Relaxed structures: amorphous Al0.6B0.4O0.91N0.39 on GaN

The learned potential PET-MAD made the insulator by melting and quenching. DFT then relaxed each cell, the stacks only partly.

A periodic stack with two interfaces, and hydrogen caps where the channel is cut (Al36B24Ga120H18N146O60), relaxed in r2SCAN:
404
Lattice="9.5674 5.5237 0 -9.5674 5.5237 0 0 0 46.3378" pbc="T T T"
Ga -0.005 5.482 0.031
Ga -3.188 5.574 0.01
Ga 4.773 8.234 0.043
Ga -1.547 2.764 0.069
Ga -6.329 5.648 0.07
Ga -1.681 8.371 0.065
Ga 1.566 8.323 0.323
N 4.822 4.713 0.524
N 0.063 1.797 0.585
N -3.144 1.864 0.631
N -4.764 4.596 0.59
N -0.054 7.373 0.6
N -1.502 10.176 0.64
N 3.203 1.956 0.681
N -7.901 4.64 0.708
N -1.628 4.616 0.675
N 1.607 4.614 0.663
N -3.255 7.417 0.667
N 3.142 7.379 0.71
Ga 4.796 4.619 2.525
Ga -3.175 1.833 2.58
Ga 0.02 1.824 2.551
Ga 3.189 1.872 2.605
Ga -7.973 4.63 2.64
Ga -4.778 4.6 2.577
Ga -1.605 4.601 2.612
Ga 1.603 4.597 2.588
Ga 7.989 4.623 2.568
Ga -3.208 7.375 2.603
Ga -0.024 7.356 2.617
Ga 3.193 7.354 2.646
N 0 0 3.237
N -4.784 2.762 3.237
N -1.595 2.762 3.237
N 1.595 2.762 3.237
N 4.784 2.762 3.237
N -6.378 5.524 3.237
N -3.189 5.524 3.237
N 0 5.524 3.237
N 3.189 5.524 3.237
N 6.378 5.524 3.237
N -1.595 8.286 3.237
N 1.595 8.286 3.237
Ga 0 0 5.194
Ga -4.784 2.762 5.194
Ga -1.595 2.762 5.194
Ga 1.595 2.762 5.194
Ga 4.784 2.762 5.194
Ga -6.378 5.524 5.194
Ga -3.189 5.524 5.194
Ga 0 5.524 5.194
Ga 3.189 5.524 5.194
Ga 6.378 5.524 5.194
Ga -1.595 8.286 5.194
Ga 1.595 8.286 5.194
N -3.189 1.841 5.835
N 0 1.841 5.835
N 3.189 1.841 5.835
N -7.973 4.603 5.835
N -4.784 4.603 5.835
N -1.595 4.603 5.835
N 1.595 4.603 5.835
N 4.784 4.603 5.835
N 7.973 4.603 5.835
N -3.189 7.365 5.835
N 0 7.365 5.835
N 3.189 7.365 5.835
Ga -3.189 1.841 7.792
Ga 0 1.841 7.792
Ga 3.189 1.841 7.792
Ga -7.973 4.603 7.792
Ga -4.784 4.603 7.792
Ga -1.595 4.603 7.792
Ga 1.595 4.603 7.792
Ga 4.784 4.603 7.792
Ga 7.973 4.603 7.792
Ga -3.189 7.365 7.792
Ga 0 7.365 7.792
Ga 3.189 7.365 7.792
N 0 0 8.432
N -4.784 2.762 8.432
N -1.595 2.762 8.432
N 1.595 2.762 8.432
N 4.784 2.762 8.432
N -6.378 5.524 8.432
N -3.189 5.524 8.432
N 0 5.524 8.432
N 3.189 5.524 8.432
N 6.378 5.524 8.432
N -1.595 8.286 8.432
N 1.595 8.286 8.432
Ga 0 0 10.389
Ga -4.784 2.762 10.389
Ga -1.595 2.762 10.389
Ga 1.595 2.762 10.389
Ga 4.784 2.762 10.389
Ga -6.378 5.524 10.389
Ga -3.189 5.524 10.389
Ga 0 5.524 10.389
Ga 3.189 5.524 10.389
Ga 6.378 5.524 10.389
Ga -1.595 8.286 10.389
Ga 1.595 8.286 10.389
N -3.189 1.841 11.029
N 0 1.841 11.029
N 3.189 1.841 11.029
N -7.973 4.603 11.029
N -4.784 4.603 11.029
N -1.595 4.603 11.029
N 1.595 4.603 11.029
N 4.784 4.603 11.029
N 7.973 4.603 11.029
N -3.189 7.365 11.029
N 0 7.365 11.029
N 3.189 7.365 11.029
H -3.189 1.841 12.049
H 0 1.841 12.049
H 3.189 1.841 12.049
H -7.973 4.603 12.049
H -1.595 4.603 12.049
H 4.784 4.603 12.049
H -3.189 7.365 12.049
H 0 7.365 12.049
H 3.189 7.365 12.049
H -3.189 1.841 16.009
H 0 1.841 16.009
H 3.189 1.841 16.009
H -7.973 4.603 16.009
H -1.595 4.603 16.009
H 4.784 4.603 16.009
H -3.189 7.365 16.009
H 0 7.365 16.009
H 3.189 7.365 16.009
N -3.189 1.841 17.029
N 0 1.841 17.029
N 3.189 1.841 17.029
N -7.973 4.603 17.029
N -4.784 4.603 17.029
N -1.595 4.603 17.029
N 1.595 4.603 17.029
N 4.784 4.603 17.029
N 7.973 4.603 17.029
N -3.189 7.365 17.029
N 0 7.365 17.029
N 3.189 7.365 17.029
Ga 0 0 17.669
Ga -4.784 2.762 17.669
Ga -1.595 2.762 17.669
Ga 1.595 2.762 17.669
Ga 4.784 2.762 17.669
Ga -6.378 5.524 17.669
Ga -3.189 5.524 17.669
Ga 0 5.524 17.669
Ga 3.189 5.524 17.669
Ga 6.378 5.524 17.669
Ga -1.595 8.286 17.669
Ga 1.595 8.286 17.669
N 0 0 19.626
N -4.784 2.762 19.626
N -1.595 2.762 19.626
N 1.595 2.762 19.626
N 4.784 2.762 19.626
N -6.378 5.524 19.626
N -3.189 5.524 19.626
N 0 5.524 19.626
N 3.189 5.524 19.626
N 6.378 5.524 19.626
N -1.595 8.286 19.626
N 1.595 8.286 19.626
Ga -3.189 1.841 20.266
Ga 0 1.841 20.266
Ga 3.189 1.841 20.266
Ga -7.973 4.603 20.266
Ga -4.784 4.603 20.266
Ga -1.595 4.603 20.266
Ga 1.595 4.603 20.266
Ga 4.784 4.603 20.266
Ga 7.973 4.603 20.266
Ga -3.189 7.365 20.266
Ga 0 7.365 20.266
Ga 3.189 7.365 20.266
N -3.189 1.841 22.223
N 0 1.841 22.223
N 3.189 1.841 22.223
N -7.973 4.603 22.223
N -4.784 4.603 22.223
N -1.595 4.603 22.223
N 1.595 4.603 22.223
N 4.784 4.603 22.223
N 7.973 4.603 22.223
N -3.189 7.365 22.223
N 0 7.365 22.223
N 3.189 7.365 22.223
Ga 0 0 22.863
Ga -4.784 2.762 22.863
Ga -1.595 2.762 22.863
Ga 1.595 2.762 22.863
Ga 4.784 2.762 22.863
Ga -6.378 5.524 22.863
Ga -3.189 5.524 22.863
Ga 0 5.524 22.863
Ga 3.189 5.524 22.863
Ga 6.378 5.524 22.863
Ga -1.595 8.286 22.863
Ga 1.595 8.286 22.863
N 0 0 24.82
N -4.784 2.762 24.82
N -1.595 2.762 24.82
N 1.595 2.762 24.82
N 4.784 2.762 24.82
N -6.378 5.524 24.82
N -3.189 5.524 24.82
N 0 5.524 24.82
N 3.189 5.524 24.82
N 6.378 5.524 24.82
N -1.595 8.286 24.82
N 1.595 8.286 24.82
Ga -7.977 4.615 25.408
Ga 4.787 4.612 25.439
Ga -0.002 7.347 25.45
Ga 3.193 7.373 25.412
Ga -0.019 1.844 25.504
Ga 3.165 1.832 25.472
Ga -3.182 1.85 25.489
Ga -4.781 4.591 25.461
Ga 1.58 4.598 25.51
Ga -3.185 7.341 25.458
Ga -1.58 10.131 25.471
Ga -1.589 4.593 25.573
N -7.973 4.633 27.295
N 3.149 7.367 27.313
N -0.058 1.84 27.43
N -4.793 4.53 27.37
N 4.791 4.578 27.422
N -3.214 7.299 27.438
N -0.012 7.33 27.388
N 6.366 7.338 27.422
N -1.558 10.101 27.418
N 1.582 4.579 27.466
N -6.404 7.332 27.491
N -1.585 4.587 27.598
Ga -4.792 8.253 27.836
Ga 1.57 8.32 27.839
Ga -6.35 5.449 28.006
Ga 3.179 5.546 27.973
Ga 6.421 5.497 28.027
Ga -1.597 8.249 27.982
Ga 0.028 0.017 28.087
Ga 4.737 8.215 28.056
Ga 1.524 2.734 28.187
Ga -3.26 5.436 28.212
Ga 0.032 5.552 28.237
Ga -1.633 2.698 28.264
O 3.163 5.896 29.743
O 1.325 8.787 29.671
O -6.517 4.921 29.84
O -1.723 8.188 29.774
B -7.885 4.644 29.919
O -3.78 5.242 29.914
O 6.457 5.497 29.853
N -8.877 5.646 29.891
N 4.53 7.973 29.946
N 1.193 2.692 30.021
O -1.953 2.349 30.072
N 0.317 5.863 30.164
B 3.449 7.07 30.404
B 0.689 1.451 30.545
Al -4.874 4.201 30.784
Al 6.032 7.128 30.755
Al 1.001 7.495 30.913
O 5.007 3.106 31.009
Al 1.203 4.275 30.99
B -0.792 5.595 31.137
B -1.789 7.853 31.054
Al 6.094 4.449 31.221
N 2.671 7.313 31.609
O -0.571 4.329 31.705
N -1.655 6.572 31.651
O 0 1.526 31.772
Al -1.51 2.827 31.933
O -3.348 3.032 31.919
O 5.299 5.831 31.944
O -1.985 9.065 31.908
B -4.969 7.832 32.015
O 2.456 4.604 32.126
O 0.314 8.537 32.131
O 3.299 2.076 32.465
N -5.572 4.455 32.477
B -0.653 9.381 32.529
Al 3.684 6.019 32.805
O -4.128 7.061 32.808
B -0.688 0.809 32.891
Al 2.893 8.597 32.988
Al -5.607 6.045 33.336
Al -2.523 6.428 33.3
N -0.483 10.507 33.35
N -1.586 1.713 33.434
Al -4.142 3.396 33.538
Al 2.649 3.509 33.59
O 4.159 7.567 33.619
O -3.037 4.877 33.876
O 3.606 4.966 34.205
O 1.124 3.313 34.283
O -1.616 7.393 34.421
O 2.032 9.052 34.486
B -0.637 6.595 35.009
O 0.663 7.146 35.033
O 3.639 2.736 35.101
O -3.521 2.876 35.117
N -5.903 5.858 35.063
Al -2.284 1.687 35.151
Al -0.436 10.651 35.23
B 1.016 8.42 35.265
O -0.864 5.331 35.354
O 0.856 0.825 35.531
Al -2.331 4.289 35.535
Al 0.533 2.602 35.7
Al -7.374 5.036 35.667
Al 3.92 4.345 35.798
B -5.693 7.07 35.782
O -1.184 2.814 36.006
N 7.589 5.644 36.145
O 5.54 4.294 36.219
N 0.503 9.382 36.194
B 6.746 4.527 36.673
O -3.153 4.824 36.987
O 2.83 4.707 37.076
O -5.369 7.166 37.112
O 1.185 2.973 37.457
O -6.961 4.869 37.481
B 2.028 4.057 37.904
O -0.925 6.512 37.931
Al 0.943 9.948 37.901
N -2.334 9.533 37.976
Al 7.874 5.875 38.054
Al -2.175 5.431 38.174
O 0.06 0.455 38.282
Al -5.857 5.997 38.277
Al -1.179 8.072 38.547
Al 0.904 1.87 38.887
N 6.91 7.027 39.085
N 0.388 8.819 39.122
O 1.967 4.301 39.252
Al 6.1 3.548 39.439
O -7.085 6.818 39.379
O -4.833 5.832 39.748
O -2.646 7.533 39.724
O -2.378 4.72 39.821
B 6.086 6.239 39.963
Al -2.121 2.942 40.068
O 4.463 3.07 40.136
N -0.058 2.679 40.303
O 6.39 4.964 40.349
B 0.596 8.527 40.441
O 4.912 6.76 40.529
Al 1.152 4.038 40.725
Al -3.234 6.144 40.714
Al -5.954 6.849 40.78
O -0.231 7.482 40.942
B 3.854 3.745 41.131
B -0.654 2.11 41.508
B -0.379 6.293 41.518
N 1.34 9.161 41.501
B 4.33 6.212 41.627
O 2.73 2.948 41.722
N -2.016 2.362 41.816
N 0.695 5.374 41.838
O -7.098 5.871 41.925
B -7.258 4.458 42.032
N 4.036 4.844 41.96
O -4.479 6.68 42.032
O -1.73 6.151 42.075
O -0.029 1.324 42.533
O 3.942 7.141 42.576
O -1.322 9.668 42.706
Al 0.296 9.115 43.022
O -6.687 3.946 43.25
Al 1.533 1.246 43.348
Al -1.745 1.436 43.338
Al 3.217 3.987 43.445
Al 1.153 5.978 43.502
Al -1.538 6.59 43.796
Al -4.724 6.695 43.752
O 0.196 7.482 43.778
B 3.849 6.827 43.884
B -1.987 9.769 43.865
B -7.127 4.867 44.158
N 1.402 3.021 44.258
B 0.013 3.647 44.327
N -8.6 4.969 44.345
N 2.881 5.748 44.345
O 4.425 2.887 44.356
N 7.196 5.538 44.395
O -1.116 2.779 44.534
N -0.195 5.093 44.507
N -6.304 5.981 44.531
O -3.174 6.056 44.507
O -2.088 8.482 44.571
O 4.678 7.478 44.738
Ga -9.45 5.466 46.129
Ga 6.489 5.597 46.149
Ga 1.623 2.794 46.246
Ga 4.755 2.874 46.269
Ga 3.142 5.585 46.263

A periodic stack with two interfaces, and hydrogen caps where the channel is cut (Al36B24Ga120H18N146O60), relaxed in r2SCAN:
404
Lattice="9.5674 5.5237 0 -9.5674 5.5237 0 0 0 46.2608" pbc="T T T"
Ga 6.339 5.561 0.033
Ga -1.587 8.295 0.045
Ga 0.057 0.052 0.115
Ga -1.58 2.81 0.092
Ga -6.322 5.544 0.053
Ga -4.757 8.29 0.103
N 3.209 7.345 0.493
N 3.156 1.897 0.61
N 7.98 4.64 0.578
N -1.538 4.686 0.589
N 1.638 4.66 0.575
N -3.173 1.877 0.657
N 0.024 1.912 0.668
N -7.939 4.622 0.7
N -4.744 4.62 0.74
N 4.785 4.598 0.686
N -3.167 7.367 0.669
N 0.026 7.434 0.66
Ga 1.608 4.611 2.543
Ga 3.196 7.357 2.517
Ga 3.174 1.848 2.575
Ga -3.195 1.852 2.592
Ga 0.01 1.86 2.608
Ga -7.961 4.599 2.616
Ga -4.778 4.602 2.62
Ga -1.587 4.624 2.572
Ga 4.773 4.607 2.607
Ga 7.969 4.609 2.58
Ga -3.189 7.358 2.611
Ga 0.008 7.373 2.597
N 0 0 3.237
N -4.784 2.762 3.237
N -1.595 2.762 3.237
N 1.595 2.762 3.237
N 4.784 2.762 3.237
N -6.378 5.524 3.237
N -3.189 5.524 3.237
N 0 5.524 3.237
N 3.189 5.524 3.237
N 6.378 5.524 3.237
N -1.595 8.286 3.237
N 1.595 8.286 3.237
Ga 0 0 5.194
Ga -4.784 2.762 5.194
Ga -1.595 2.762 5.194
Ga 1.595 2.762 5.194
Ga 4.784 2.762 5.194
Ga -6.378 5.524 5.194
Ga -3.189 5.524 5.194
Ga 0 5.524 5.194
Ga 3.189 5.524 5.194
Ga 6.378 5.524 5.194
Ga -1.595 8.286 5.194
Ga 1.595 8.286 5.194
N -3.189 1.841 5.834
N 0 1.841 5.834
N 3.189 1.841 5.834
N -7.973 4.603 5.834
N -4.784 4.603 5.834
N -1.595 4.603 5.834
N 1.595 4.603 5.834
N 4.784 4.603 5.834
N 7.973 4.603 5.834
N -3.189 7.365 5.834
N 0 7.365 5.834
N 3.189 7.365 5.834
Ga -3.189 1.841 7.792
Ga 0 1.841 7.792
Ga 3.189 1.841 7.792
Ga -7.973 4.603 7.792
Ga -4.784 4.603 7.792
Ga -1.595 4.603 7.792
Ga 1.595 4.603 7.792
Ga 4.784 4.603 7.792
Ga 7.973 4.603 7.792
Ga -3.189 7.365 7.792
Ga 0 7.365 7.792
Ga 3.189 7.365 7.792
N 0 0 8.432
N -4.784 2.762 8.432
N -1.595 2.762 8.432
N 1.595 2.762 8.432
N 4.784 2.762 8.432
N -6.378 5.524 8.432
N -3.189 5.524 8.432
N 0 5.524 8.432
N 3.189 5.524 8.432
N 6.378 5.524 8.432
N -1.595 8.286 8.432
N 1.595 8.286 8.432
Ga 0 0 10.389
Ga -4.784 2.762 10.389
Ga -1.595 2.762 10.389
Ga 1.595 2.762 10.389
Ga 4.784 2.762 10.389
Ga -6.378 5.524 10.389
Ga -3.189 5.524 10.389
Ga 0 5.524 10.389
Ga 3.189 5.524 10.389
Ga 6.378 5.524 10.389
Ga -1.595 8.286 10.389
Ga 1.595 8.286 10.389
N -3.189 1.841 11.029
N 0 1.841 11.029
N 3.189 1.841 11.029
N -7.973 4.603 11.029
N -4.784 4.603 11.029
N -1.595 4.603 11.029
N 1.595 4.603 11.029
N 4.784 4.603 11.029
N 7.973 4.603 11.029
N -3.189 7.365 11.029
N 0 7.365 11.029
N 3.189 7.365 11.029
H -3.189 1.841 12.049
H 0 1.841 12.049
H 3.189 1.841 12.049
H -7.973 4.603 12.049
H -1.595 4.603 12.049
H 4.784 4.603 12.049
H -3.189 7.365 12.049
H 0 7.365 12.049
H 3.189 7.365 12.049
H -3.189 1.841 16.009
H 0 1.841 16.009
H 3.189 1.841 16.009
H -7.973 4.603 16.009
H -1.595 4.603 16.009
H 4.784 4.603 16.009
H -3.189 7.365 16.009
H 0 7.365 16.009
H 3.189 7.365 16.009
N -3.189 1.841 17.029
N 0 1.841 17.029
N 3.189 1.841 17.029
N -7.973 4.603 17.029
N -4.784 4.603 17.029
N -1.595 4.603 17.029
N 1.595 4.603 17.029
N 4.784 4.603 17.029
N 7.973 4.603 17.029
N -3.189 7.365 17.029
N 0 7.365 17.029
N 3.189 7.365 17.029
Ga 0 0 17.669
Ga -4.784 2.762 17.669
Ga -1.595 2.762 17.669
Ga 1.595 2.762 17.669
Ga 4.784 2.762 17.669
Ga -6.378 5.524 17.669
Ga -3.189 5.524 17.669
Ga 0 5.524 17.669
Ga 3.189 5.524 17.669
Ga 6.378 5.524 17.669
Ga -1.595 8.286 17.669
Ga 1.595 8.286 17.669
N 0 0 19.626
N -4.784 2.762 19.626
N -1.595 2.762 19.626
N 1.595 2.762 19.626
N 4.784 2.762 19.626
N -6.378 5.524 19.626
N -3.189 5.524 19.626
N 0 5.524 19.626
N 3.189 5.524 19.626
N 6.378 5.524 19.626
N -1.595 8.286 19.626
N 1.595 8.286 19.626
Ga -3.189 1.841 20.266
Ga 0 1.841 20.266
Ga 3.189 1.841 20.266
Ga -7.973 4.603 20.266
Ga -4.784 4.603 20.266
Ga -1.595 4.603 20.266
Ga 1.595 4.603 20.266
Ga 4.784 4.603 20.266
Ga 7.973 4.603 20.266
Ga -3.189 7.365 20.266
Ga 0 7.365 20.266
Ga 3.189 7.365 20.266
N -3.189 1.841 22.223
N 0 1.841 22.223
N 3.189 1.841 22.223
N -7.973 4.603 22.223
N -4.784 4.603 22.223
N -1.595 4.603 22.223
N 1.595 4.603 22.223
N 4.784 4.603 22.223
N 7.973 4.603 22.223
N -3.189 7.365 22.223
N 0 7.365 22.223
N 3.189 7.365 22.223
Ga 0 0 22.863
Ga -4.784 2.762 22.863
Ga -1.595 2.762 22.863
Ga 1.595 2.762 22.863
Ga 4.784 2.762 22.863
Ga -6.378 5.524 22.863
Ga -3.189 5.524 22.863
Ga 0 5.524 22.863
Ga 3.189 5.524 22.863
Ga 6.378 5.524 22.863
Ga -1.595 8.286 22.863
Ga 1.595 8.286 22.863
N 0 0 24.82
N -4.784 2.762 24.82
N -1.595 2.762 24.82
N 1.595 2.762 24.82
N 4.784 2.762 24.82
N -6.378 5.524 24.82
N -3.189 5.524 24.82
N 0 5.524 24.82
N 3.189 5.524 24.82
N 6.378 5.524 24.82
N -1.595 8.286 24.82
N 1.595 8.286 24.82
Ga 3.187 1.839 25.425
Ga -4.786 4.605 25.419
Ga 3.19 7.355 25.444
Ga 1.591 10.127 25.431
Ga -3.185 1.848 25.462
Ga 0.002 1.842 25.478
Ga -1.589 4.581 25.539
Ga 1.595 4.611 25.483
Ga 4.762 4.6 25.463
Ga -3.19 7.361 25.466
Ga -0.016 7.351 25.494
Ga -1.592 10.117 25.491
N -4.809 4.599 27.325
N -6.401 7.336 27.337
N 0.037 1.813 27.439
N 1.573 4.605 27.45
N 4.689 4.57 27.401
N -3.204 7.327 27.403
N 3.164 7.343 27.383
N 6.352 7.362 27.392
N 1.565 10.093 27.362
N -0.042 7.3 27.495
N -1.597 10.086 27.483
N -1.59 4.499 27.593
Ga 1.632 2.749 28.005
Ga -4.816 2.793 27.951
Ga -6.395 5.507 27.983
Ga -3.235 5.466 28.047
Ga 6.305 5.503 27.986
Ga -4.828 8.245 27.987
Ga 1.579 8.268 27.951
Ga 0.023 11.023 28.038
Ga -1.595 2.565 28.247
Ga -0.004 5.459 28.19
Ga 3.139 5.546 28.157
Ga -1.643 8.217 28.158
N -6.487 5.486 29.846
O -3.619 5.451 29.84
N 5.953 5.515 29.809
O -4.953 7.977 29.822
O 1.464 8.416 29.832
O 4.527 8.409 29.8
N -1.534 1.651 29.934
O 2.005 2.918 29.854
O -9.239 5.432 30.025
O 0.406 5.473 30.14
N -2.055 8.07 30.055
N 2.92 5.889 30.155
B -0.814 0.567 30.541
Al 4.562 6.672 30.455
Al 1.809 9.972 30.622
Al 1.86 4.436 30.705
Al -5.026 4.572 30.697
B 6.875 6.461 30.667
Al -3.651 7.108 30.741
Al -6.359 7.16 30.66
Al 6.788 4.152 30.763
Al 1.331 6.939 30.783
B -1.427 7.436 31.224
N 7.857 5.47 31.505
N 5.875 7.023 31.627
O -0.228 7.854 31.75
N -4.835 6.261 31.899
O -2.186 6.472 31.86
O -6.65 3.947 31.967
O -3.588 8.763 32
N 2.158 1.838 32.2
O -3.953 3.811 32.254
B -3.448 2.525 32.494
O 2.044 4.393 32.597
O 1.61 6.709 32.637
B 1.419 0.953 32.786
Al -3.323 5.402 32.858
B 5.143 3.628 33.096
Al 6.853 5.779 33.165
O -8.803 5.513 33.26
B 1.999 5.575 33.311
B -5.106 6.652 33.3
Al -5.669 3.807 33.446
N 5.108 5.017 33.437
Al 0.215 7.621 33.482
O -2.708 2.173 33.592
Al 2.626 2.901 33.714
N -5.167 8.059 33.701
O -2.158 4.809 34.084
N -4.969 5.431 34.157
O 4.108 7.787 34.176
N 7.892 4.906 34.414
O 2.371 5.635 34.618
Al 4.235 6.085 34.65
N -0.781 6.752 34.672
O 0.665 8.849 34.705
Al 0.073 10.556 34.797
Al -2.192 3.211 34.949
B -1.894 5.97 34.966
O 1.874 2.416 35.128
O -0.823 2.405 35.392
B 7.266 4.54 35.592
O 6.103 5.241 35.934
Al -4.374 5.321 35.95
O -2.825 6.19 35.914
Al -0.32 7.928 35.969
O -3.514 3.602 36.118
Al 0.604 2.644 36.273
O -9.067 5.633 36.394
O 0.692 4.467 36.501
O 3.919 5.638 36.461
O -1.73 9.04 36.486
Al 1.978 5.675 36.564
B 5.175 5.12 36.952
O 0.929 7.199 37.03
O -5.598 5.435 37.094
B -3.525 2.784 37.286
B 0.218 10.542 37.609
O -2.428 2.18 37.677
O 4.823 8.069 37.84
N 5.607 4.537 38.136
O 8.483 5.299 38.166
N 0.284 2.552 38.285
Al 0.349 4.419 38.255
Al -6.787 5.257 38.302
Al -2.221 9.366 38.312
N 1.194 9.752 38.28
O 1.996 5.225 38.412
O -0.987 5.484 38.721
Al 1.254 7.985 38.675
Al -1.322 1.501 38.846
B 3.931 8.288 38.812
B 2.967 5.953 39.144
O -7.277 6.757 39.052
N 2.917 7.382 39.135
B 1.018 1.635 39.188
B 4.825 4.318 39.323
B -0.898 6.715 39.267
N -1.554 7.961 39.33
O -5.715 4.103 39.385
O -3.438 3.888 39.834
O 3.917 5.243 39.768
B -4.525 4.708 39.904
O 5.134 3.242 40.026
O 0.454 6.816 39.981
O 0.094 1.036 40.065
O -2.486 1.796 40.331
O -4.574 5.924 40.367
B -2.86 3.076 40.76
O 7.675 4.759 40.839
Al -4.589 7.483 41.088
Al -1.623 8.496 41.203
B 0.428 6.328 41.33
Al -0.09 10.875 41.487
Al 6.944 6.116 41.719
O 1.333 5.473 41.828
O -2.674 3.418 42.032
O -0.627 6.827 42.045
N 3.468 2.061 42.13
N -7.901 5.618 42.141
B -6.994 6.589 42.06
O -3.107 7.776 42.079
O -0.245 9.177 42.243
O 5.324 5.831 42.337
O -1.034 1.014 42.524
Al 1.624 5.014 43.523
Al -0.099 7.803 43.538
B 4.916 5.56 43.616
Al 3.382 3.06 43.672
Al -2.861 3.68 43.716
Al -0.064 1.89 43.755
Al -7.797 4.848 43.832
Al -3.22 7.264 43.771
N 3.502 5.04 44.039
N 1.477 3.109 44.12
B -4.848 4.67 44.31
N -3.463 5.469 44.272
N -4.511 3.26 44.369
O 0.525 6.103 44.41
O 1.212 8.728 44.399
O -1.418 2.885 44.468
N -6.143 5.261 44.47
O 5.913 5.666 44.545
O -1.671 7.907 44.455
O -4.646 8.126 44.488
O 0.507 0.401 44.609
Ga 1.57 2.842 46.13
Ga 3.28 5.476 46.059
Ga -4.751 2.801 46.158
Ga -3.199 5.525 46.248
Ga 0.076 5.634 46.21
Ga 1.613 8.34 46.227
